Relaxed structures from a DFT study of SiH2I adsorbed on Si-terminated tetragonal MoSi2(112) precovered with 12.1 O per nm²

They can include metastable forms and reference structures, such as a clean host or a free molecule. Learned potentials proposed many of the starting structures, and made any amorphous part.

A slab (H2IMo24O15Si61), relaxed in rev-vdW-DF2 with the first 48 atoms held:
103
Lattice="12.8556 0 0 -3.222 9.6417 0 0 0 25" pbc="T T F"
Si 3.178 3.18 6
Si 9.606 3.18 6
Si -0.039 6.394 6
Si 6.389 6.394 6
Si 3.172 9.608 6
Si 9.6 9.608 6
Si 5.609 2.397 6.673
Si 12.036 2.397 6.673
Si 2.392 5.611 6.673
Si 8.82 5.611 6.673
Si -0.825 8.825 6.673
Si 5.603 8.825 6.673
Mo 1.581 1.583 7.321
Mo 8.009 1.583 7.321
Mo 4.793 4.797 7.321
Mo 11.22 4.797 7.321
Mo 1.576 8.011 7.321
Mo 8.004 8.011 7.321
Si 3.982 0.769 7.968
Si 10.41 0.769 7.968
Si 0.765 3.983 7.968
Si 7.193 3.983 7.968
Si 3.977 7.197 7.968
Si 10.404 7.197 7.968
Si 3.196 3.199 8.641
Si 9.624 3.199 8.641
Si -0.02 6.413 8.641
Si 6.407 6.413 8.641
Si 3.191 9.627 8.641
Si 9.619 9.627 8.641
Mo 5.597 2.385 9.289
Mo 12.024 2.385 9.289
Mo 2.38 5.599 9.289
Mo 8.808 5.599 9.289
Mo -0.836 8.813 9.289
Mo 5.591 8.813 9.289
Si 1.57 1.571 9.937
Si 7.997 1.571 9.937
Si 4.781 4.785 9.937
Si 11.209 4.785 9.937
Si 1.564 7.999 9.937
Si 7.992 7.999 9.937
Si 4 0.787 10.609
Si 10.428 0.787 10.609
Si 0.784 4.001 10.609
Si 7.212 4.001 10.609
Si 3.995 7.215 10.609
Si 10.423 7.215 10.609
Mo 3.201 3.193 11.187
Mo 9.608 3.191 11.206
Mo -0.024 6.427 11.193
Mo 6.397 6.414 11.185
Mo 9.618 9.626 11.223
Mo 3.189 9.625 11.251
Si 5.588 2.439 11.988
Si 11.995 2.393 12.049
Si 2.429 5.572 11.998
Si 8.78 5.624 11.98
Si 5.595 8.8 11.999
Si -0.817 8.803 12.118
Si 1.679 1.682 12.52
Si -1.534 4.868 12.497
Si 4.873 4.908 12.524
Si 1.636 8.081 12.535
Si 8.076 8.065 12.55
Si 8.107 1.628 12.559
Mo 0.827 3.995 13.101
Mo 7.208 4.018 13.102
Mo 10.403 7.179 13.127
Mo 10.408 0.734 13.194
Mo 4.051 0.805 13.193
Mo 3.958 7.239 13.19
Si 6.203 0.557 14.338
Si -2.851 9.069 14.543
Si 2.216 5.835 14.571
O 12.245 0.787 14.672
O 9.098 4.02 14.719
O 0.504 5.529 14.698
O 3.949 2.648 14.835
Si 9.991 2.599 14.85
O 5.673 7.045 14.772
Si 5.832 8.79 14.807
O 4.064 8.977 14.752
Si -0.031 2.451 14.925
Si 5.594 3.203 14.941
Si 2.409 3.361 15.031
Si 6.597 5.615 14.979
Si 9.477 5.717 15.007
Si -0.877 6.498 15.004
Si -0.208 9.116 14.962
O 6.328 1.774 15.481
O 11.415 3.008 15.607
O -1.68 9.547 15.608
O 8.014 6.123 15.734
O 0.069 7.695 15.75
O 2.788 4.814 15.771
O 1.287 2.529 15.969
O 5.764 4.516 15.974
O 10.832 5.783 16.021
Si 6.41 9.123 17.097
H 7.883 9.059 17.342
I 8.994 1.876 17.521
H 5.678 8.347 18.141

A slab (H2IMo24O15Si61), relaxed in rev-vdW-DF2 with the first 48 atoms held:
103
Lattice="12.8556 0 0 -3.222 9.6417 0 0 0 25" pbc="T T F"
Si 3.178 3.18 6
Si 9.606 3.18 6
Si -0.039 6.394 6
Si 6.389 6.394 6
Si 3.172 9.608 6
Si 9.6 9.608 6
Si 5.609 2.397 6.673
Si 12.036 2.397 6.673
Si 2.392 5.611 6.673
Si 8.82 5.611 6.673
Si -0.825 8.825 6.673
Si 5.603 8.825 6.673
Mo 1.581 1.583 7.321
Mo 8.009 1.583 7.321
Mo 4.793 4.797 7.321
Mo 11.22 4.797 7.321
Mo 1.576 8.011 7.321
Mo 8.004 8.011 7.321
Si 3.982 0.769 7.968
Si 10.41 0.769 7.968
Si 0.765 3.983 7.968
Si 7.193 3.983 7.968
Si 3.977 7.197 7.968
Si 10.404 7.197 7.968
Si 3.196 3.199 8.641
Si 9.624 3.199 8.641
Si -0.02 6.413 8.641
Si 6.407 6.413 8.641
Si 3.191 9.627 8.641
Si 9.619 9.627 8.641
Mo 5.597 2.385 9.289
Mo 12.024 2.385 9.289
Mo 2.38 5.599 9.289
Mo 8.808 5.599 9.289
Mo -0.836 8.813 9.289
Mo 5.591 8.813 9.289
Si 1.57 1.571 9.937
Si 7.997 1.571 9.937
Si 4.781 4.785 9.937
Si 11.209 4.785 9.937
Si 1.564 7.999 9.937
Si 7.992 7.999 9.937
Si 4 0.787 10.609
Si 10.428 0.787 10.609
Si 0.784 4.001 10.609
Si 7.212 4.001 10.609
Si 3.995 7.215 10.609
Si 10.423 7.215 10.609
Mo 3.2 3.194 11.187
Mo 9.606 3.19 11.2
Mo -0.023 6.426 11.193
Mo 6.397 6.412 11.186
Mo 9.617 9.626 11.219
Mo 3.194 9.627 11.26
Si 5.59 2.443 11.991
Si 11.985 2.393 12.047
Si 2.426 5.565 11.992
Si 8.788 5.627 11.972
Si 5.595 8.799 11.985
Si -0.82 8.805 12.116
Si 1.673 1.684 12.52
Si -1.538 4.867 12.505
Si 4.874 4.911 12.527
Si 1.635 8.08 12.533
Si 8.085 8.063 12.541
Si 8.117 1.634 12.575
Mo 0.819 3.993 13.103
Mo 7.216 4.026 13.102
Mo 10.41 7.181 13.123
Mo 10.409 0.732 13.207
Mo 4.044 0.807 13.188
Mo 3.955 7.241 13.199
Si 6.197 0.548 14.309
Si -2.858 9.062 14.55
Si 2.22 5.82 14.563
Si 5.787 8.761 14.639
O 12.244 0.782 14.653
O 9.119 4.024 14.662
O 0.51 5.525 14.697
O 3.958 2.638 14.834
O 5.671 7.048 14.826
O 4.039 8.951 14.754
Si -0.057 2.449 14.938
Si 5.603 3.197 14.934
Si 9.895 2.535 15.049
Si 2.41 3.347 15.024
Si 6.612 5.61 14.994
Si 9.489 5.692 14.989
Si -0.872 6.493 15
Si -0.218 9.11 14.954
O 6.356 1.763 15.457
O -1.687 9.539 15.614
O 11.412 2.956 15.672
O 8.034 6.108 15.732
O 0.072 7.692 15.744
O 2.796 4.801 15.761
O 1.287 2.519 15.957
O 5.779 4.5 15.979
O 10.842 5.764 16.006
Si 9.055 2.014 17.241
I 6.259 9.145 17.417
H 7.652 2.164 17.712
H 9.991 2.526 18.284

A slab (H2IMo24O15Si61), relaxed in rev-vdW-DF2 with the first 48 atoms held:
103
Lattice="12.8556 0 0 -3.222 9.6417 0 0 0 25" pbc="T T F"
Si 3.178 3.18 6
Si 9.606 3.18 6
Si -0.039 6.394 6
Si 6.389 6.394 6
Si 3.172 9.608 6
Si 9.6 9.608 6
Si 5.609 2.397 6.673
Si 12.036 2.397 6.673
Si 2.392 5.611 6.673
Si 8.82 5.611 6.673
Si -0.825 8.825 6.673
Si 5.603 8.825 6.673
Mo 1.581 1.583 7.321
Mo 8.009 1.583 7.321
Mo 4.793 4.797 7.321
Mo 11.22 4.797 7.321
Mo 1.576 8.011 7.321
Mo 8.004 8.011 7.321
Si 3.982 0.769 7.968
Si 10.41 0.769 7.968
Si 0.765 3.983 7.968
Si 7.193 3.983 7.968
Si 3.977 7.197 7.968
Si 10.404 7.197 7.968
Si 3.196 3.199 8.641
Si 9.624 3.199 8.641
Si -0.02 6.413 8.641
Si 6.407 6.413 8.641
Si 3.191 9.627 8.641
Si 9.619 9.627 8.641
Mo 5.597 2.385 9.289
Mo 12.024 2.385 9.289
Mo 2.38 5.599 9.289
Mo 8.808 5.599 9.289
Mo -0.836 8.813 9.289
Mo 5.591 8.813 9.289
Si 1.57 1.571 9.937
Si 7.997 1.571 9.937
Si 4.781 4.785 9.937
Si 11.209 4.785 9.937
Si 1.564 7.999 9.937
Si 7.992 7.999 9.937
Si 4 0.787 10.609
Si 10.428 0.787 10.609
Si 0.784 4.001 10.609
Si 7.212 4.001 10.609
Si 3.995 7.215 10.609
Si 10.423 7.215 10.609
Mo 3.203 3.196 11.191
Mo 9.618 3.19 11.202
Mo -0.019 6.421 11.191
Mo 6.392 6.414 11.19
Mo 3.19 9.618 11.221
Mo 9.608 9.626 11.211
Si 5.572 8.813 11.942
Si 12.019 2.387 12.02
Si 2.426 5.569 11.988
Si 8.782 5.612 11.985
Si 5.592 2.392 12.058
Si -0.811 8.806 12.199
Si 1.7 1.675 12.529
Si 8.1 1.652 12.527
Si -1.537 4.87 12.494
Si 4.871 4.906 12.526
Si 8.099 8.05 12.531
Si 1.629 8.11 12.546
Mo 0.825 3.995 13.105
Mo 7.203 4.027 13.109
Mo 10.398 7.17 13.102
Mo 10.423 0.731 13.203
Mo 4.044 0.802 13.248
Mo 3.947 7.255 13.208
Si 5.76 8.729 14.432
Si 6.034 0.459 14.631
O 12.313 0.775 14.609
Si 10.104 2.699 14.622
Si 2.205 5.855 14.572
Si -2.766 9.046 14.553
O 9.115 4.029 14.733
O 0.506 5.563 14.666
O 3.969 2.668 14.842
O 4.059 8.985 14.753
Si 0 2.428 14.932
O 5.669 7.074 14.876
Si 5.629 3.214 14.968
Si 2.425 3.378 15.024
Si 6.611 5.631 15.018
Si 9.498 5.743 15.013
Si -0.862 6.574 14.986
O 6.331 1.787 15.579
O 11.411 2.962 15.604
Si -0.067 9.358 15.554
O 8.038 6.126 15.743
O -1.744 9.496 15.733
O 2.786 4.834 15.765
O 0.072 7.703 15.767
O 1.327 2.514 15.971
O 5.768 4.533 15.996
O 10.861 5.811 15.997
Si 3.912 0.495 17.659
H 4.304 1.925 17.804
I 2.741 8.755 17.969
H 2.96 0.108 18.741

A slab (H2IMo24O15Si61), relaxed in rev-vdW-DF2 with the first 48 atoms held:
103
Lattice="12.8556 0 0 -3.222 9.6417 0 0 0 25" pbc="T T F"
Si 3.178 3.18 6
Si 9.606 3.18 6
Si -0.039 6.394 6
Si 6.389 6.394 6
Si 3.172 9.608 6
Si 9.6 9.608 6
Si 5.609 2.397 6.673
Si 12.036 2.397 6.673
Si 2.392 5.611 6.673
Si 8.82 5.611 6.673
Si -0.825 8.825 6.673
Si 5.603 8.825 6.673
Mo 1.581 1.583 7.321
Mo 8.009 1.583 7.321
Mo 4.793 4.797 7.321
Mo 11.22 4.797 7.321
Mo 1.576 8.011 7.321
Mo 8.004 8.011 7.321
Si 3.982 0.769 7.968
Si 10.41 0.769 7.968
Si 0.765 3.983 7.968
Si 7.193 3.983 7.968
Si 3.977 7.197 7.968
Si 10.404 7.197 7.968
Si 3.196 3.199 8.641
Si 9.624 3.199 8.641
Si -0.02 6.413 8.641
Si 6.407 6.413 8.641
Si 3.191 9.627 8.641
Si 9.619 9.627 8.641
Mo 5.597 2.385 9.289
Mo 12.024 2.385 9.289
Mo 2.38 5.599 9.289
Mo 8.808 5.599 9.289
Mo -0.836 8.813 9.289
Mo 5.591 8.813 9.289
Si 1.57 1.571 9.937
Si 7.997 1.571 9.937
Si 4.781 4.785 9.937
Si 11.209 4.785 9.937
Si 1.564 7.999 9.937
Si 7.992 7.999 9.937
Si 4 0.787 10.609
Si 10.428 0.787 10.609
Si 0.784 4.001 10.609
Si 7.212 4.001 10.609
Si 3.995 7.215 10.609
Si 10.423 7.215 10.609
Mo 3.2 3.196 11.187
Mo 9.613 3.195 11.217
Mo -0.026 6.427 11.193
Mo 6.399 6.413 11.184
Mo 3.187 9.623 11.24
Mo 9.619 9.622 11.209
Si 5.589 2.435 11.995
Si 12.018 2.378 12.026
Si 2.427 5.573 12
Si 8.783 5.632 11.99
Si 5.588 8.797 11.994
Si -0.838 8.812 12.132
Si 8.098 1.624 12.544
Si 1.687 1.68 12.521
Si -1.538 4.883 12.499
Si 4.872 4.908 12.525
Si 1.632 8.081 12.526
Si 8.089 8.06 12.55
Mo 0.826 3.99 13.101
Mo 7.202 4.016 13.102
Mo 10.408 0.72 13.178
Mo 4.051 0.804 13.188
Mo 3.954 7.239 13.189
Mo 10.399 7.198 13.158
Si 6.163 0.547 14.393
O 12.28 0.804 14.615
Si 10.064 2.685 14.574
Si 2.213 5.829 14.573
O 9.073 4.016 14.708
O 0.501 5.511 14.703
O 4.046 8.975 14.739
O 3.947 2.633 14.846
O 5.67 7.055 14.778
Si 5.823 8.801 14.823
Si -2.946 8.998 14.786
Si -0.035 2.446 14.918
Si -0.254 9.078 14.902
Si 5.596 3.194 14.956
Si 2.405 3.35 15.036
Si 6.576 5.612 14.977
Si 9.465 5.716 15.012
Si -0.877 6.481 15.01
O 6.341 1.77 15.52
O 11.364 2.986 15.559
O 7.997 6.082 15.73
O 0.07 7.684 15.735
O -1.65 9.568 15.651
O 2.786 4.805 15.769
O 1.266 2.538 15.978
O 5.738 4.519 15.973
O 10.826 5.766 16.024
Si 6.223 9.201 17.131
H 9.227 1.001 17.465
I 8.676 8.812 17.527
H 5.529 8.326 18.123
